Relaxed structures from a DFT study of the reaction CH3OH* → CH3O* + H* on Mo(110) precovered with 10.7 F per nm²

They can include metastable forms and reference structures, such as a clean host or a free molecule. Learned potentials proposed many of the starting structures, and made any amorphous part.

A slab (F12Mo64), relaxed in rev-vdW-DF2 with the first 32 atoms held:
76
Lattice="10.9074 0 0 -3.6358 10.2836 0 0 0 25" pbc="T T F"
Mo 0 0 6
Mo 2.727 0 6
Mo 5.454 0 6
Mo 8.181 0 6
Mo -0.909 2.571 6
Mo 1.818 2.571 6
Mo 4.545 2.571 6
Mo 7.272 2.571 6
Mo -1.818 5.142 6
Mo 0.909 5.142 6
Mo 3.636 5.142 6
Mo 6.363 5.142 6
Mo -2.727 7.713 6
Mo 0 7.713 6
Mo 2.727 7.713 6
Mo 5.454 7.713 6
Mo 0.909 1.285 8.226
Mo 3.636 1.285 8.226
Mo 6.363 1.285 8.226
Mo 9.089 1.285 8.226
Mo 0 3.856 8.226
Mo 2.727 3.856 8.226
Mo 5.454 3.856 8.226
Mo 8.181 3.856 8.226
Mo -0.909 6.427 8.226
Mo 1.818 6.427 8.226
Mo 4.545 6.427 8.226
Mo 7.272 6.427 8.226
Mo -1.818 8.998 8.226
Mo 0.909 8.998 8.226
Mo 3.636 8.998 8.226
Mo 6.363 8.998 8.226
Mo -0.902 2.564 10.398
Mo 4.537 2.57 10.437
Mo -2.709 7.692 10.44
Mo 2.732 7.693 10.419
Mo 1.804 10.275 10.443
Mo 1.848 2.559 10.503
Mo 7.293 2.553 10.487
Mo -1.805 5.122 10.495
Mo 0.928 5.142 10.479
Mo 3.64 5.143 10.456
Mo 6.372 5.132 10.479
Mo -0.016 7.716 10.475
Mo 5.455 7.712 10.47
Mo -3.627 10.271 10.474
Mo -0.896 10.274 10.506
Mo 4.556 10.27 10.493
Mo 0.851 1.359 12.549
Mo 6.316 1.364 12.587
Mo 0.061 3.813 12.626
Mo 5.515 3.885 12.584
Mo 1.764 6.443 12.619
Mo 4.551 6.396 12.641
Mo 7.25 6.416 12.62
Mo 1.096 8.958 12.629
Mo 3.583 8.994 12.615
Mo 9.203 1.272 12.683
Mo 8.407 3.695 12.664
Mo 2.855 3.789 12.675
Mo -0.84 6.497 12.723
Mo -1.881 8.931 12.692
Mo 6.563 8.88 12.682
Mo 3.788 1.308 12.782
F 1.944 0.347 14.023
F 7.518 0.395 14.021
F 6.762 3.016 14.081
F 0.327 5.383 14.138
F 5.789 5.522 14.102
F 8.487 5.454 14.051
F 3.007 5.607 14.11
F 4.78 8.088 14.075
F 10.036 0.053 14.23
F -1.144 7.866 14.322
F 0.784 10.158 14.291
F 3.352 2.638 14.37
